Relaxed structures: P42/mnm CoF2(100) on Fd-3m Ge(110)

3 cells of CoF2(100) on 2 of Ge(110), with [01-1] along [001]; the film is strained by +2.8% and −0.3% in the plane and −1.7% along its normal. The learned potential PET-MAD placed the film on the substrate, for up to three pairs of terminations. DFT then relaxed up to 6 Å on each side of the interface, with the rest of the substrate held and the rest of the film rigid, and the same atoms of each slab alone.

The interface (24 Co, 48 F, 44 Ge and 4 H atoms), relaxed in r2SCAN+rVV10:
120
Lattice="0 5.658 0 -8.0016 0 0 0 0 56" pbc="T T F"
H -7.991 1.942 7.619
H -3.99 1.942 7.619
H -6 5.136 7.615
H -1.999 5.136 7.615
Ge -7.998 2.852 8.861
Ge -3.997 2.852 8.861
Ge -5.997 4.229 8.86
Ge -1.997 4.229 8.86
Ge -5.998 0.001 10.832
Ge -1.997 0.001 10.832
Ge -7.998 1.418 10.832
Ge -3.997 1.418 10.832
Ge -8 2.829 12.834
Ge -3.999 2.829 12.834
Ge -5.999 4.246 12.834
Ge -1.998 4.246 12.834
Ge -6.001 0 14.835
Ge -2 0 14.835
Ge -4.001 1.415 14.835
Ge 0 1.415 14.835
Ge -4.001 2.829 16.835
Ge 0 2.829 16.835
Ge -6.001 4.244 16.835
Ge -2 4.244 16.835
Ge -6.001 0 18.836
Ge -2 0 18.836
Ge -4.001 1.415 18.836
Ge 0 1.415 18.836
Ge -4.001 2.829 20.836
Ge 0 2.829 20.836
Ge -6.001 4.244 20.836
Ge -2 4.244 20.836
Ge -6.001 0 22.837
Ge -2 0 22.837
Ge -4.001 1.415 22.837
Ge 0 1.415 22.837
Ge -3.991 2.83 24.826
Ge -6.016 4.212 24.806
Ge -0.027 2.816 24.866
Ge -2.001 4.266 24.872
Ge -6.031 0.018 26.753
Ge -4.012 1.395 26.809
Ge -0.016 1.427 26.903
Ge -2.003 5.636 26.926
Ge -3.978 2.976 28.677
Ge -6.144 4.172 28.658
Ge -0.082 2.721 29.004
Ge -1.948 4.318 29.021
F -4.031 1.703 30.045
F -6.371 5.546 29.965
F -4.296 4.328 30.955
Co -4.976 0.457 31.347
Co -7.686 2.374 31.352
Co -2.326 4.45 31.421
F -5.862 2.156 32.124
F -0.472 4.05 32.195
F -3.125 0.44 32.263
F -0.504 1.181 32.674
F -3.053 3.179 32.831
F -5.866 5.085 32.831
Co -4.984 3.367 33.537
Co -2.333 1.488 33.686
Co -7.69 5.198 33.663
F -4.235 1.687 34.504
F -6.858 3.486 34.472
F -1.528 5.439 34.525
F -4.194 4.502 35.01
F -6.889 0.701 35.06
F -1.507 2.621 35.052
Co -5.008 0.516 35.919
Co -7.676 2.402 35.919
Co -2.341 4.288 35.919
F -3.155 0.309 36.815
F -5.823 2.195 36.815
F -0.488 4.081 36.815
F -0.489 1.253 37.299
F -3.156 3.139 37.299
F -5.823 5.025 37.299
Co -2.342 1.46 38.196
Co -5.009 3.345 38.196
Co -7.676 5.231 38.196
F -4.194 1.667 39.093
F -6.861 3.553 39.093
F -1.526 5.439 39.093
F -6.86 0.724 39.574
F -1.526 2.61 39.574
F -4.193 4.496 39.574
Co -5.008 0.516 40.472
Co -7.676 2.402 40.472
Co -2.341 4.288 40.472
F -3.155 0.309 41.368
F -5.823 2.195 41.368
F -0.488 4.081 41.368
F -0.489 1.253 41.852
F -3.156 3.139 41.852
F -5.823 5.025 41.852
Co -2.342 1.46 42.749
Co -5.009 3.345 42.749
Co -7.676 5.231 42.749
F -4.2 1.661 43.647
F -6.867 3.547 43.647
F -1.533 5.433 43.647
F -6.868 0.717 44.153
F -1.534 2.603 44.153
F -4.201 4.489 44.153
Co -5.008 0.517 45.05
Co -7.675 2.403 45.05
Co -2.341 4.289 45.05
F -3.133 0.339 45.93
F -5.8 2.225 45.93
F -0.466 4.111 45.93
F -0.434 1.331 46.514
F -3.101 3.217 46.514
F -5.768 5.103 46.514
Co -2.369 1.413 47.4
Co -5.036 3.299 47.4
Co -7.703 5.185 47.4
F -1.355 0.017 48.332
F -4.022 1.903 48.332
F -6.689 3.789 48.332

The strained slab of P42/mnm CoF2(100) alone (24 Co and 48 F atoms), relaxed in r2SCAN+rVV10:
72
Lattice="0 5.658 0 -8.0016 0 0 0 0 32" pbc="T T F"
F -6.663 0.928 7.004
F -1.327 2.815 7.003
F -3.994 4.702 7.002
Co -5.002 0.459 7.939
Co -7.67 2.344 7.94
Co -2.335 4.231 7.939
F -3.1 0.38 8.828
F -5.768 2.263 8.831
F -0.432 4.151 8.829
F -0.464 1.28 9.417
F -3.132 3.167 9.414
F -5.799 5.053 9.415
Co -2.336 1.469 10.293
Co -5.003 3.355 10.293
Co -7.67 5.24 10.294
F -4.193 1.67 11.178
F -6.859 3.557 11.179
F -1.526 5.444 11.179
F -6.858 0.732 11.695
F -1.523 2.618 11.694
F -4.192 4.503 11.696
Co -5.007 0.522 12.586
Co -7.674 2.408 12.586
Co -2.34 4.294 12.586
F -3.154 0.315 13.482
F -5.821 2.201 13.482
F -0.487 4.087 13.482
F -0.488 1.258 13.965
F -3.155 3.144 13.965
F -5.822 5.03 13.965
Co -2.341 1.465 14.862
Co -5.008 3.351 14.862
Co -7.675 5.237 14.862
F -4.192 1.673 15.759
F -6.859 3.559 15.759
F -1.525 5.445 15.759
F -6.859 0.73 16.24
F -1.525 2.616 16.24
F -4.192 4.502 16.24
Co -5.007 0.522 17.139
Co -7.674 2.408 17.139
Co -2.34 4.294 17.139
F -3.154 0.315 18.035
F -5.821 2.201 18.035
F -0.487 4.087 18.035
F -0.488 1.258 18.518
F -3.155 3.144 18.518
F -5.822 5.03 18.518
Co -2.341 1.465 19.415
Co -5.008 3.351 19.415
Co -7.675 5.237 19.415
F -4.199 1.667 20.313
F -6.866 3.553 20.313
F -1.531 5.439 20.313
F -6.867 0.723 20.819
F -1.533 2.609 20.819
F -4.2 4.495 20.819
Co -5.007 0.523 21.716
Co -7.674 2.409 21.716
Co -2.34 4.295 21.716
F -3.132 0.345 22.596
F -5.799 2.231 22.596
F -0.464 4.117 22.596
F -0.433 1.336 23.181
F -3.1 3.222 23.181
F -5.767 5.108 23.181
Co -2.368 1.419 24.067
Co -5.035 3.305 24.067
Co -7.702 5.191 24.067
F -1.353 0.022 24.999
F -4.021 1.909 24.999
F -6.688 3.795 24.999
